Relaxed structures from a DFT study of the bcc Mo(110) / one sheet of graphene / hcp Ru(0001) junction

They can include metastable forms and reference structures, such as a clean host or a free molecule. Learned potentials proposed many of the starting structures, and made any amorphous part.

The stack (C48Mo84Ru89), relaxed in r2SCAN+rVV10 under constraints:
221
Lattice="9.5806 0 0 2.3952 12.4456 0 0 0 36" pbc="T T F"
Mo 4.79 0 6.5
Mo 2.113 0.732 6.5
Mo 9.017 1.464 6.5
Mo 6.34 2.196 6.5
Mo 3.663 2.928 6.5
Mo 0.986 3.66 6.5
Mo 7.89 4.393 6.5
Mo 5.213 5.125 6.5
Mo 2.536 5.857 6.5
Mo 9.44 6.589 6.5
Mo 6.763 7.321 6.5
Mo 4.086 8.053 6.5
Mo 10.99 8.785 6.5
Mo 8.313 9.517 6.5
Mo 5.636 10.249 6.5
Mo 2.959 10.981 6.5
Mo 9.862 11.713 6.5
Mo 0 0 8.718
Mo 6.904 0.732 8.718
Mo 4.227 1.464 8.718
Mo 1.55 2.196 8.718
Mo 8.453 2.928 8.718
Mo 5.777 3.66 8.718
Mo 3.1 4.393 8.718
Mo 10.003 5.125 8.718
Mo 7.326 5.857 8.718
Mo 4.649 6.589 8.718
Mo 1.972 7.321 8.718
Mo 8.876 8.053 8.718
Mo 6.199 8.785 8.718
Mo 3.522 9.517 8.718
Mo 10.426 10.249 8.718
Mo 7.749 10.981 8.718
Mo 5.072 11.713 8.718
Mo 2.111 0.737 10.94
Mo 9.019 1.466 10.938
Mo 6.342 2.198 10.942
Mo 3.661 2.922 10.938
Mo 0.988 3.667 10.939
Mo 7.888 4.391 10.941
Mo 5.21 5.122 10.937
Mo 2.538 5.852 10.939
Mo 6.753 7.317 10.932
Mo 4.085 8.054 10.936
Mo 10.993 8.786 10.929
Mo 8.313 9.518 10.942
Mo 5.632 10.249 10.929
Mo 2.959 10.98 10.937
Mo 9.872 11.718 10.933
Mo 9.433 6.597 10.955
Mo 7.192 12.437 10.954
Mo 8.863 8.046 13.146
Mo 3.522 9.517 13.126
Mo 7.761 10.988 13.143
Mo 9.576 0.01 13.169
Mo 6.901 0.749 13.153
Mo 4.213 1.465 13.166
Mo 1.543 2.195 13.181
Mo 8.47 2.934 13.166
Mo 5.76 3.652 13.162
Mo 3.105 4.392 13.184
Mo 10.015 5.126 13.164
Mo 7.329 5.838 13.151
Mo 4.652 6.579 13.165
Mo 1.966 7.326 13.155
Mo 6.227 8.784 13.154
Mo 10.396 10.25 13.159
Mo 5.077 11.708 13.155
Mo 6.347 2.228 15.246
Mo 7.883 4.361 15.246
Mo 10.989 8.765 15.248
Mo 5.641 10.265 15.244
Mo 4.827 0.077 15.337
Mo 2.122 0.686 15.343
Mo 2.525 5.901 15.344
Mo 9.405 6.515 15.338
Mo 6.775 7.382 15.333
Mo 4.076 8.125 15.313
Mo 2.967 10.903 15.318
Mo 9.848 11.654 15.336
Mo 8.979 1.393 15.377
Mo 3.681 2.953 15.365
Mo 0.967 3.637 15.361
Mo 5.252 5.203 15.368
C 8.303 8.036 17.13
C 9.536 8.791 17.113
C 7.083 10.21 17.113
C 8.316 10.961 17.122
C 7.116 8.795 17.19
C 9.504 10.206 17.184
C 2.313 1.928 17.404
C 2.334 4.633 17.409
C 3.561 6.723 17.377
C 10.706 6.713 17.408
C 5.91 8.084 17.381
C 10.708 10.919 17.38
C 3.478 12.283 17.379
C 5.911 12.289 17.399
C 10.718 8.136 17.464
C 5.902 10.866 17.466
C 2.295 0.532 17.598
C 9.45 0.577 17.598
C 1.07 2.613 17.622
C 2.349 6.028 17.6
C 4.774 5.971 17.561
C 5.977 6.668 17.557
C 10.647 12.325 17.598
C 3.545 2.581 17.712
C 3.565 3.946 17.673
C 1.09 3.981 17.675
C 3.53 8.112 17.697
C 4.718 8.801 17.676
C 2.322 10.201 17.662
C 3.511 10.891 17.69
C 8.296 12.263 17.715
C 4.712 0.51 17.756
C 9.514 6.056 17.809
C 8.325 6.75 17.769
C 2.289 8.798 18.02
C 4.749 10.206 18.025
C 9.527 1.891 18.134
C 7.087 0.447 18.207
C 4.662 1.857 18.24
C 4.698 4.677 18.152
C 9.564 4.693 18.24
C 7.125 6.11 18.21
C 7.101 1.825 18.629
C 5.858 2.553 18.631
C 8.36 2.556 18.625
C 5.867 4.003 18.627
C 8.368 4.003 18.639
C 7.121 4.733 18.636
Ru 2.286 8.791 20.32
Ru 4.755 10.194 20.315
Ru 7.092 0.424 20.376
Ru 2.313 0.53 20.388
Ru 4.684 1.842 20.405
Ru 9.581 1.877 20.368
Ru 2.308 3.268 20.417
Ru 4.68 4.725 20.372
Ru 9.577 4.654 20.402
Ru 2.331 6.004 20.387
Ru 7.065 6.121 20.378
Ru 9.497 7.426 20.378
Ru 4.695 7.456 20.397
Ru 7.145 8.799 20.394
Ru 9.47 10.189 20.397
Ru 2.339 11.52 20.389
Ru 7.127 11.563 20.387
Ru 0.733 0.467 22.404
Ru 5.521 0.498 22.415
Ru 3.091 1.888 22.423
Ru 7.889 1.925 22.421
Ru 0.717 3.26 22.414
Ru 5.562 3.282 22.426
Ru 3.101 4.645 22.423
Ru 7.872 4.614 22.426
Ru 5.503 6.047 22.402
Ru 10.322 6.063 22.42
Ru 3.105 7.422 22.387
Ru 7.931 7.435 22.41
Ru 5.518 8.812 22.397
Ru 10.298 8.801 22.378
Ru 3.136 10.165 22.378
Ru 7.897 10.186 22.396
Ru 10.332 11.541 22.412
Ru 5.514 11.567 22.386
Ru 2.319 0.498 24.514
Ru 7.119 0.505 24.506
Ru 4.715 1.892 24.509
Ru 9.497 1.878 24.507
Ru 2.316 3.269 24.526
Ru 7.111 3.267 24.511
Ru 4.716 4.651 24.511
Ru 9.495 4.652 24.509
Ru 2.326 6.037 24.513
Ru 7.111 6.034 24.508
Ru 4.711 7.421 24.505
Ru 9.508 7.42 24.526
Ru 2.319 8.801 24.504
Ru 7.111 8.8 24.513
Ru 4.713 10.183 24.506
Ru 9.508 10.182 24.512
Ru 2.325 11.556 24.521
Ru 7.107 11.568 24.51
Ru 0.725 0.503 26.609
Ru 5.515 0.503 26.609
Ru 3.12 1.885 26.609
Ru 7.91 1.885 26.609
Ru 0.725 3.268 26.609
Ru 5.515 3.268 26.609
Ru 3.12 4.651 26.609
Ru 7.91 4.651 26.609
Ru 5.515 6.034 26.609
Ru 10.306 6.034 26.609
Ru 3.12 7.417 26.609
Ru 7.91 7.417 26.609
Ru 5.515 8.8 26.609
Ru 10.306 8.8 26.609
Ru 3.12 10.183 26.609
Ru 7.91 10.183 26.609
Ru 5.515 11.565 26.609
Ru 10.306 11.565 26.609
Ru 2.322 0.503 28.706
Ru 7.112 0.503 28.706
Ru 4.717 1.885 28.706
Ru 9.507 1.885 28.706
Ru 2.322 3.268 28.706
Ru 7.112 3.268 28.706
Ru 4.717 4.651 28.706
Ru 9.507 4.651 28.706
Ru 2.322 6.034 28.706
Ru 7.112 6.034 28.706
Ru 4.717 7.417 28.706
Ru 9.507 7.417 28.706
Ru 2.322 8.8 28.706
Ru 7.112 8.8 28.706
Ru 4.717 10.183 28.706
Ru 9.507 10.183 28.706
Ru 2.322 11.565 28.706
Ru 7.112 11.565 28.706

The stack (C48Mo84Ru90), relaxed in r2SCAN+rVV10 under constraints:
222
Lattice="9.5806 0 0 2.3952 12.4456 0 0 0 36" pbc="T T F"
Mo 4.79 0 6.5
Mo 2.113 0.732 6.5
Mo 9.017 1.464 6.5
Mo 6.34 2.196 6.5
Mo 3.663 2.928 6.5
Mo 0.986 3.66 6.5
Mo 7.89 4.393 6.5
Mo 5.213 5.125 6.5
Mo 2.536 5.857 6.5
Mo 9.44 6.589 6.5
Mo 6.763 7.321 6.5
Mo 4.086 8.053 6.5
Mo 10.99 8.785 6.5
Mo 8.313 9.517 6.5
Mo 5.636 10.249 6.5
Mo 2.959 10.981 6.5
Mo 9.862 11.713 6.5
Mo 0 0 8.718
Mo 6.904 0.732 8.718
Mo 4.227 1.464 8.718
Mo 1.55 2.196 8.718
Mo 8.453 2.928 8.718
Mo 5.777 3.66 8.718
Mo 3.1 4.393 8.718
Mo 10.003 5.125 8.718
Mo 7.326 5.857 8.718
Mo 4.649 6.589 8.718
Mo 1.972 7.321 8.718
Mo 8.876 8.053 8.718
Mo 6.199 8.785 8.718
Mo 3.522 9.517 8.718
Mo 10.426 10.249 8.718
Mo 7.749 10.981 8.718
Mo 5.072 11.713 8.718
Mo 2.107 0.724 10.934
Mo 9.014 1.459 10.941
Mo 6.342 2.199 10.936
Mo 3.665 2.928 10.932
Mo 0.991 3.664 10.931
Mo 7.894 4.395 10.937
Mo 5.218 5.139 10.949
Mo 2.538 5.858 10.932
Mo 9.435 6.593 10.937
Mo 6.766 7.326 10.936
Mo 4.086 8.052 10.948
Mo 10.979 8.786 10.932
Mo 8.302 9.519 10.945
Mo 5.64 10.246 10.945
Mo 2.967 10.966 10.95
Mo 9.857 11.715 10.941
Mo 7.187 12.44 10.942
Mo 4.229 1.436 13.139
Mo 1.545 2.212 13.143
Mo 5.79 3.639 13.132
Mo 3.127 4.388 13.133
Mo 10.012 5.143 13.149
Mo 10.416 10.272 13.131
Mo 9.549 0.016 13.153
Mo 6.88 0.743 13.199
Mo 8.47 2.946 13.151
Mo 7.341 5.845 13.169
Mo 4.676 6.591 13.177
Mo 1.968 7.341 13.154
Mo 8.852 8.06 13.15
Mo 6.172 8.765 13.192
Mo 3.513 9.5 13.162
Mo 7.765 10.972 13.183
Mo 5.078 11.693 13.16
Mo 2.097 0.754 15.232
Mo 2.589 5.863 15.215
Mo 2.921 10.944 15.231
Mo 6.327 2.207 15.265
Mo 3.731 2.905 15.274
Mo 0.983 3.69 15.309
Mo 7.889 4.38 15.257
Mo 10.882 8.777 15.307
Mo 8.377 9.521 15.276
Mo 9.011 1.458 15.391
Mo 5.272 5.119 15.354
Mo 9.36 6.589 15.395
Mo 6.814 7.312 15.402
Mo 5.644 10.284 15.356
Mo 9.869 11.744 15.431
Mo 7.161 12.417 15.433
C 3.895 7.305 17.234
C 5.16 6.607 17.29
C 3.879 8.69 17.252
C 2.632 9.395 17.292
C 2.664 2.474 17.422
C 3.903 4.533 17.385
C 2.661 5.247 17.437
C 2.662 6.633 17.361
C 10.974 7.321 17.352
C 5.101 9.37 17.438
C 3.838 11.461 17.446
C 1.438 0.417 17.503
C 2.666 1.073 17.514
C 9.767 1.113 17.542
C 1.425 4.565 17.521
C 2.617 10.792 17.483
C 5.08 10.765 17.534
C 3.933 0.399 17.648
C 3.905 3.129 17.571
C 1.429 3.179 17.556
C 5.12 5.225 17.627
C 6.366 7.3 17.631
C 10.984 8.719 17.557
C 10.93 11.479 17.59
C 8.531 0.44 17.698
C 9.773 5.247 17.717
C 9.756 6.646 17.67
C 6.337 8.7 17.68
C 6.307 11.443 17.747
C 9.788 2.5 17.775
C 9.85 9.39 18.13
C 9.807 10.783 18.118
C 6.247 4.564 18.15
C 4.972 2.491 18.309
C 4.959 1.093 18.404
C 7.465 1.065 18.448
C 8.7 3.169 18.387
C 8.724 4.587 18.437
C 7.413 6.654 18.399
C 6.217 3.189 18.468
C 7.438 5.265 18.483
C 8.72 7.293 18.455
C 8.67 8.703 18.526
C 7.357 9.343 18.481
C 7.334 10.787 18.518
C 8.618 11.439 18.548
C 6.218 0.413 18.587
C 7.459 2.493 18.567
Ru 9.552 10.146 20.443
Ru 4.509 1.882 20.475
Ru 6.972 6.027 20.5
Ru 2.193 0.467 20.597
Ru 7.089 0.476 20.555
Ru 9.427 1.881 20.59
Ru 6.946 3.222 20.607
Ru 2.209 3.255 20.602
Ru 9.37 4.614 20.573
Ru 4.535 4.661 20.601
Ru 2.234 6.003 20.595
Ru 4.565 7.402 20.598
Ru 9.356 7.359 20.557
Ru 2.265 8.749 20.589
Ru 6.972 8.806 20.603
Ru 4.572 10.158 20.61
Ru 2.275 11.513 20.606
Ru 6.963 11.465 20.596
Ru 0.608 0.473 22.601
Ru 5.386 0.471 22.623
Ru 7.799 1.843 22.626
Ru 2.996 1.852 22.606
Ru 5.363 3.235 22.624
Ru 10.196 3.231 22.612
Ru 2.996 4.618 22.609
Ru 7.792 4.618 22.626
Ru 5.387 6.005 22.607
Ru 10.172 6.003 22.588
Ru 3.003 7.387 22.601
Ru 7.792 7.386 22.611
Ru 5.388 8.761 22.618
Ru 10.193 8.77 22.596
Ru 2.996 10.147 22.608
Ru 7.816 10.155 22.614
Ru 5.394 11.542 22.618
Ru 10.199 11.511 22.595
Ru 2.2 0.471 24.722
Ru 6.995 0.463 24.716
Ru 4.595 1.847 24.713
Ru 9.383 1.852 24.724
Ru 2.2 3.232 24.724
Ru 6.986 3.233 24.717
Ru 4.597 4.614 24.722
Ru 9.392 4.618 24.721
Ru 2.194 6 24.717
Ru 6.992 6.003 24.702
Ru 4.599 7.379 24.723
Ru 9.39 7.382 24.719
Ru 2.195 8.762 24.719
Ru 7.001 8.767 24.712
Ru 4.599 10.149 24.714
Ru 9.392 10.143 24.71
Ru 6.997 11.529 24.715
Ru 11.778 11.534 24.723
Ru 0.606 0.468 26.814
Ru 5.397 0.468 26.814
Ru 3.001 1.851 26.814
Ru 7.792 1.851 26.814
Ru 5.397 3.234 26.814
Ru 10.187 3.234 26.814
Ru 3.001 4.617 26.814
Ru 7.792 4.617 26.814
Ru 5.397 6 26.814
Ru 10.187 6 26.814
Ru 3.001 7.383 26.814
Ru 7.792 7.383 26.814
Ru 5.397 8.765 26.814
Ru 10.187 8.765 26.814
Ru 3.001 10.148 26.814
Ru 7.792 10.148 26.814
Ru 5.397 11.531 26.814
Ru 10.187 11.531 26.814
Ru 2.203 0.468 28.911
Ru 6.993 0.468 28.911
Ru 4.598 1.851 28.911
Ru 9.389 1.851 28.911
Ru 2.203 3.234 28.911
Ru 6.993 3.234 28.911
Ru 4.598 4.617 28.911
Ru 9.389 4.617 28.911
Ru 2.203 6 28.911
Ru 6.993 6 28.911
Ru 4.598 7.383 28.911
Ru 9.389 7.383 28.911
Ru 2.203 8.765 28.911
Ru 6.993 8.765 28.911
Ru 4.598 10.148 28.911
Ru 9.389 10.148 28.911
Ru 6.993 11.531 28.911
Ru 11.784 11.531 28.911

One of the parted halves (Mo85), relaxed in r2SCAN+rVV10 with the first 34 atoms held:
85
Lattice="9.5806 0 0 2.3952 12.4456 0 0 0 36" pbc="T T F"
Mo 4.79 0 6.5
Mo 2.113 0.732 6.5
Mo 9.017 1.464 6.5
Mo 6.34 2.196 6.5
Mo 3.663 2.928 6.5
Mo 0.986 3.66 6.5
Mo 7.89 4.393 6.5
Mo 5.213 5.125 6.5
Mo 2.536 5.857 6.5
Mo 9.44 6.589 6.5
Mo 6.763 7.321 6.5
Mo 4.086 8.053 6.5
Mo 10.99 8.785 6.5
Mo 8.313 9.517 6.5
Mo 5.636 10.249 6.5
Mo 2.959 10.981 6.5
Mo 9.862 11.713 6.5
Mo 0 0 8.718
Mo 6.904 0.732 8.718
Mo 4.227 1.464 8.718
Mo 1.55 2.196 8.718
Mo 8.453 2.928 8.718
Mo 5.777 3.66 8.718
Mo 3.1 4.393 8.718
Mo 10.003 5.125 8.718
Mo 7.326 5.857 8.718
Mo 4.649 6.589 8.718
Mo 1.972 7.321 8.718
Mo 8.876 8.053 8.718
Mo 6.199 8.785 8.718
Mo 3.522 9.517 8.718
Mo 10.426 10.249 8.718
Mo 7.749 10.981 8.718
Mo 5.072 11.713 8.718
Mo 4.791 0 10.937
Mo 2.114 0.732 10.937
Mo 9.017 1.464 10.937
Mo 6.34 2.196 10.937
Mo 3.663 2.929 10.937
Mo 0.987 3.661 10.937
Mo 7.89 4.393 10.937
Mo 5.213 5.125 10.937
Mo 2.536 5.857 10.937
Mo 9.44 6.589 10.937
Mo 6.763 7.321 10.937
Mo 4.086 8.053 10.937
Mo 10.99 8.785 10.937
Mo 8.313 9.517 10.937
Mo 5.636 10.249 10.937
Mo 2.959 10.982 10.937
Mo 9.863 11.714 10.937
Mo 0 0 13.17
Mo 6.904 0.733 13.17
Mo 4.227 1.465 13.17
Mo 1.55 2.197 13.17
Mo 8.454 2.929 13.169
Mo 5.777 3.661 13.169
Mo 3.1 4.393 13.17
Mo 10.003 5.125 13.17
Mo 7.326 5.857 13.17
Mo 4.649 6.589 13.17
Mo 1.973 7.321 13.17
Mo 8.877 8.054 13.17
Mo 6.199 8.785 13.17
Mo 3.523 9.518 13.17
Mo 10.426 10.25 13.17
Mo 7.749 10.982 13.169
Mo 5.073 11.714 13.17
Mo 4.79 0 15.275
Mo 2.114 0.733 15.275
Mo 9.018 1.464 15.275
Mo 6.341 2.197 15.275
Mo 3.663 2.929 15.275
Mo 0.986 3.66 15.275
Mo 7.89 4.393 15.275
Mo 5.214 5.125 15.275
Mo 2.537 5.857 15.275
Mo 9.441 6.589 15.275
Mo 6.763 7.321 15.275
Mo 4.085 8.054 15.275
Mo 10.989 8.786 15.275
Mo 8.313 9.518 15.275
Mo 5.637 10.25 15.275
Mo 2.959 10.982 15.275
Mo 9.863 11.714 15.275

One of the parted halves (C48Ru90), relaxed in r2SCAN+rVV10 with the first 36 atoms held:
138
Lattice="9.5806 0 0 2.3952 12.4456 0 0 0 36" pbc="T T F"
Ru 1.741 0.006 26.854
Ru 6.532 0.006 26.854
Ru 4.136 1.388 26.854
Ru 8.927 1.388 26.854
Ru 1.741 2.771 26.854
Ru 6.532 2.771 26.854
Ru 4.136 4.154 26.854
Ru 8.927 4.154 26.854
Ru 1.741 5.537 26.854
Ru 6.532 5.537 26.854
Ru 4.136 6.92 26.854
Ru 8.927 6.92 26.854
Ru 1.741 8.303 26.854
Ru 6.532 8.303 26.854
Ru 4.136 9.685 26.854
Ru 8.927 9.685 26.854
Ru 6.532 11.068 26.854
Ru 11.322 11.068 26.854
Ru 3.338 0.006 28.951
Ru 8.128 0.006 28.951
Ru 0.943 1.388 28.951
Ru 5.733 1.388 28.951
Ru 3.338 2.771 28.951
Ru 8.128 2.771 28.951
Ru 0.943 4.154 28.951
Ru 5.733 4.154 28.951
Ru 3.338 5.537 28.951
Ru 8.128 5.537 28.951
Ru 5.733 6.92 28.951
Ru 10.524 6.92 28.951
Ru 3.338 8.303 28.951
Ru 8.128 8.303 28.951
Ru 5.733 9.685 28.951
Ru 10.524 9.685 28.951
Ru 3.338 11.068 28.951
Ru 8.128 11.068 28.951
C 2.8 5.506 17.173
C 5.195 5.508 17.212
C 7.59 5.515 17.246
C 9.984 5.508 17.175
C 2.8 6.915 17.181
C 5.195 6.912 17.239
C 7.589 6.919 17.215
C 9.984 6.916 17.188
C 1.601 4.802 17.268
C 3.998 4.801 17.289
C 8.788 4.808 17.329
C 1.603 7.622 17.287
C 3.996 7.612 17.34
C 6.392 7.618 17.348
C 8.788 7.619 17.311
C 6.392 4.815 17.367
C 1.598 3.443 17.641
C 4.002 3.441 17.649
C 8.792 3.458 17.721
C 6.397 8.968 17.733
C 8.785 8.973 17.697
C 11.188 8.979 17.663
C 6.388 3.473 17.782
C 3.992 8.956 17.755
C 2.8 2.771 17.907
C 5.195 2.786 17.935
C 9.988 2.778 17.894
C 2.8 9.64 17.925
C 7.593 9.642 17.932
C 9.989 9.644 17.958
C 7.597 2.812 18.081
C 5.198 9.62 18.061
C 2.787 1.426 18.335
C 0.4 1.437 18.389
C 5.185 1.438 18.407
C 7.58 1.44 18.44
C 2.791 10.986 18.406
C 5.184 10.987 18.431
C 7.585 10.989 18.409
C 9.975 10.996 18.371
C 1.586 0.713 18.52
C 3.977 0.697 18.478
C 8.772 0.699 18.504
C 6.376 11.726 18.508
C 8.772 11.714 18.541
C 11.165 11.729 18.486
C 6.374 0.716 18.563
C 3.978 11.712 18.557
Ru 3.412 0.014 20.631
Ru 8.206 0.003 20.63
Ru 5.712 1.446 20.594
Ru 0.942 1.454 20.58
Ru 3.301 2.851 20.617
Ru 8.081 2.859 20.587
Ru 0.948 4.197 20.637
Ru 5.726 4.193 20.63
Ru 3.323 5.571 20.646
Ru 8.123 5.58 20.646
Ru 5.724 6.879 20.646
Ru 10.516 6.877 20.646
Ru 3.33 8.26 20.631
Ru 8.127 8.261 20.634
Ru 5.683 9.597 20.588
Ru 10.482 9.609 20.61
Ru 3.319 11.003 20.587
Ru 8.123 11.002 20.586
Ru 8.931 1.413 22.642
Ru 6.541 2.782 22.649
Ru 4.137 4.157 22.641
Ru 8.924 4.156 22.639
Ru 6.521 5.53 22.647
Ru 4.126 6.928 22.649
Ru 8.917 6.927 22.649
Ru 1.74 8.301 22.64
Ru 6.53 8.301 22.639
Ru 4.144 9.674 22.649
Ru 6.531 11.046 22.646
Ru 11.321 11.048 22.65
Ru 1.758 0.006 22.668
Ru 6.55 0.006 22.67
Ru 4.136 1.409 22.653
Ru 1.747 2.784 22.653
Ru 1.732 5.53 22.652
Ru 8.933 9.672 22.654
Ru 3.34 0.004 24.762
Ru 8.132 0.008 24.761
Ru 0.943 1.387 24.752
Ru 5.734 1.388 24.752
Ru 3.339 2.77 24.764
Ru 8.13 2.77 24.76
Ru 0.942 4.145 24.767
Ru 5.735 4.145 24.764
Ru 3.343 5.535 24.764
Ru 8.132 5.534 24.762
Ru 5.738 6.922 24.762
Ru 10.527 6.923 24.765
Ru 3.339 8.312 24.765
Ru 8.128 8.311 24.767
Ru 5.734 9.686 24.761
Ru 10.524 9.687 24.763
Ru 3.338 11.07 24.751
Ru 8.128 11.069 24.751

One of the parted halves (C48Mo85), relaxed in r2SCAN+rVV10 with the first 34 atoms held:
133
Lattice="9.5806 0 0 2.3952 12.4456 0 0 0 36" pbc="T T F"
Mo 4.79 0 6.5
Mo 2.113 0.732 6.5
Mo 9.017 1.464 6.5
Mo 6.34 2.196 6.5
Mo 3.663 2.928 6.5
Mo 0.986 3.66 6.5
Mo 7.89 4.393 6.5
Mo 5.213 5.125 6.5
Mo 2.536 5.857 6.5
Mo 9.44 6.589 6.5
Mo 6.763 7.321 6.5
Mo 4.086 8.053 6.5
Mo 10.99 8.785 6.5
Mo 8.313 9.517 6.5
Mo 5.636 10.249 6.5
Mo 2.959 10.981 6.5
Mo 9.862 11.713 6.5
Mo 0 0 8.718
Mo 6.904 0.732 8.718
Mo 4.227 1.464 8.718
Mo 1.55 2.196 8.718
Mo 8.453 2.928 8.718
Mo 5.777 3.66 8.718
Mo 3.1 4.393 8.718
Mo 10.003 5.125 8.718
Mo 7.326 5.857 8.718
Mo 4.649 6.589 8.718
Mo 1.972 7.321 8.718
Mo 8.876 8.053 8.718
Mo 6.199 8.785 8.718
Mo 3.522 9.517 8.718
Mo 10.426 10.249 8.718
Mo 7.749 10.981 8.718
Mo 5.072 11.713 8.718
Mo 2.109 0.729 10.943
Mo 9.02 1.466 10.941
Mo 6.341 2.193 10.943
Mo 3.663 2.92 10.94
Mo 0.992 3.657 10.942
Mo 7.89 4.387 10.942
Mo 5.221 5.12 10.938
Mo 2.544 5.851 10.932
Mo 9.434 6.581 10.941
Mo 6.767 7.319 10.939
Mo 4.094 8.051 10.936
Mo 10.982 8.783 10.935
Mo 8.307 9.513 10.939
Mo 5.641 10.251 10.942
Mo 2.953 10.981 10.934
Mo 9.856 11.714 10.938
Mo 7.185 12.444 10.942
Mo 10.006 5.124 13.145
Mo 1.97 7.313 13.113
Mo 3.527 9.515 13.116
Mo 9.563 0.021 13.168
Mo 6.903 0.743 13.174
Mo 4.226 1.444 13.176
Mo 1.553 2.187 13.182
Mo 8.456 2.939 13.176
Mo 5.783 3.64 13.173
Mo 3.121 4.36 13.161
Mo 7.34 5.845 13.189
Mo 4.671 6.563 13.153
Mo 8.865 8.05 13.181
Mo 6.205 8.781 13.189
Mo 10.404 10.268 13.152
Mo 7.735 10.986 13.186
Mo 5.071 11.7 13.157
Mo 11.019 8.807 15.245
Mo 2.138 0.727 15.342
Mo 6.341 2.191 15.274
Mo 0.965 3.641 15.327
Mo 7.866 4.384 15.289
Mo 2.506 5.816 15.254
Mo 9.438 6.598 15.33
Mo 4.063 8.02 15.254
Mo 5.654 10.226 15.343
Mo 2.985 11.002 15.263
Mo 7.208 12.441 15.279
Mo 8.986 1.464 15.38
Mo 3.699 2.914 15.376
Mo 5.226 5.118 15.369
Mo 6.752 7.306 15.387
Mo 8.327 9.511 15.377
Mo 9.845 11.708 15.373
C 2.722 6.987 17.381
C 1.484 7.676 17.414
C 3.932 9.079 17.444
C 2.695 9.767 17.374
C 1.499 4.912 17.481
C 2.727 5.593 17.471
C 5.141 6.97 17.549
C 3.93 7.686 17.487
C 11.065 9.071 17.47
C 9.85 9.79 17.541
C 2.69 11.163 17.476
C 3.921 11.838 17.527
C 1.522 0.785 17.578
C 1.503 3.519 17.552
C 3.953 4.881 17.59
C 9.873 6.977 17.643
C 11.042 11.869 17.625
C 9.855 1.476 17.667
C 2.746 2.826 17.673
C 9.858 5.592 17.703
C 6.317 7.684 17.746
C 8.679 7.68 17.737
C 8.67 9.08 17.727
C 5.119 9.776 17.718
C 2.739 1.439 17.815
C 9.859 2.864 17.766
C 5.148 5.572 17.755
C 6.307 9.076 17.835
C 5.129 11.157 17.804
C 9.845 11.183 17.785
C 8.654 0.805 17.885
C 3.946 3.499 17.866
C 7.499 6.973 17.915
C 7.493 9.779 17.985
C 8.703 4.92 18.133
C 8.701 3.538 18.206
C 6.303 4.916 18.229
C 7.503 5.616 18.219
C 6.284 11.828 18.234
C 3.893 0.768 18.27
C 7.491 11.133 18.301
C 8.692 11.835 18.278
C 7.505 1.463 18.379
C 5.097 2.844 18.365
C 6.308 0.76 18.536
C 5.08 1.458 18.532
C 7.521 2.852 18.504
C 6.295 3.549 18.504

One of the parted halves (Ru90), relaxed in r2SCAN+rVV10 with the first 36 atoms held:
90
Lattice="9.5806 0 0 2.3952 12.4456 0 0 0 36" pbc="T T F"
Ru 1.741 0.006 26.854
Ru 6.532 0.006 26.854
Ru 4.136 1.388 26.854
Ru 8.927 1.388 26.854
Ru 1.741 2.771 26.854
Ru 6.532 2.771 26.854
Ru 4.136 4.154 26.854
Ru 8.927 4.154 26.854
Ru 1.741 5.537 26.854
Ru 6.532 5.537 26.854
Ru 4.136 6.92 26.854
Ru 8.927 6.92 26.854
Ru 1.741 8.303 26.854
Ru 6.532 8.303 26.854
Ru 4.136 9.685 26.854
Ru 8.927 9.685 26.854
Ru 6.532 11.068 26.854
Ru 11.322 11.068 26.854
Ru 3.338 0.006 28.951
Ru 8.128 0.006 28.951
Ru 0.943 1.388 28.951
Ru 5.733 1.388 28.951
Ru 3.338 2.771 28.951
Ru 8.128 2.771 28.951
Ru 0.943 4.154 28.951
Ru 5.733 4.154 28.951
Ru 3.338 5.537 28.951
Ru 8.128 5.537 28.951
Ru 5.733 6.92 28.951
Ru 10.524 6.92 28.951
Ru 3.338 8.303 28.951
Ru 8.128 8.303 28.951
Ru 5.733 9.685 28.951
Ru 10.524 9.685 28.951
Ru 3.338 11.068 28.951
Ru 8.128 11.068 28.951
Ru 3.336 0.003 20.628
Ru 8.125 0.005 20.629
Ru 0.942 1.392 20.629
Ru 5.735 1.39 20.629
Ru 3.338 2.77 20.629
Ru 8.129 2.767 20.628
Ru 0.941 4.156 20.628
Ru 5.73 4.158 20.629
Ru 3.341 5.534 20.629
Ru 8.13 5.537 20.63
Ru 5.729 6.919 20.628
Ru 10.518 6.922 20.628
Ru 3.341 8.304 20.63
Ru 8.133 8.301 20.629
Ru 5.728 9.686 20.628
Ru 10.519 9.685 20.628
Ru 3.342 11.068 20.629
Ru 8.131 11.071 20.629
Ru 1.741 0.006 22.642
Ru 6.531 0.006 22.641
Ru 4.136 1.388 22.642
Ru 8.926 1.388 22.642
Ru 1.741 2.772 22.641
Ru 6.532 2.772 22.642
Ru 4.136 4.153 22.642
Ru 8.926 4.153 22.641
Ru 1.741 5.538 22.642
Ru 6.531 5.537 22.642
Ru 4.136 6.919 22.641
Ru 8.926 6.919 22.642
Ru 1.741 8.303 22.642
Ru 6.531 8.303 22.642
Ru 4.136 9.686 22.641
Ru 8.926 9.686 22.641
Ru 6.532 11.068 22.642
Ru 11.322 11.068 22.642
Ru 3.336 0.005 24.756
Ru 8.125 0.005 24.756
Ru 0.94 1.389 24.756
Ru 5.731 1.388 24.756
Ru 3.335 2.771 24.756
Ru 8.126 2.771 24.756
Ru 0.94 4.154 24.756
Ru 5.73 4.154 24.756
Ru 3.335 5.537 24.756
Ru 8.126 5.536 24.756
Ru 5.73 6.92 24.756
Ru 10.521 6.92 24.756
Ru 3.335 8.302 24.756
Ru 8.125 8.302 24.756
Ru 5.73 9.685 24.756
Ru 10.521 9.685 24.756
Ru 3.335 11.068 24.756
Ru 8.126 11.069 24.756
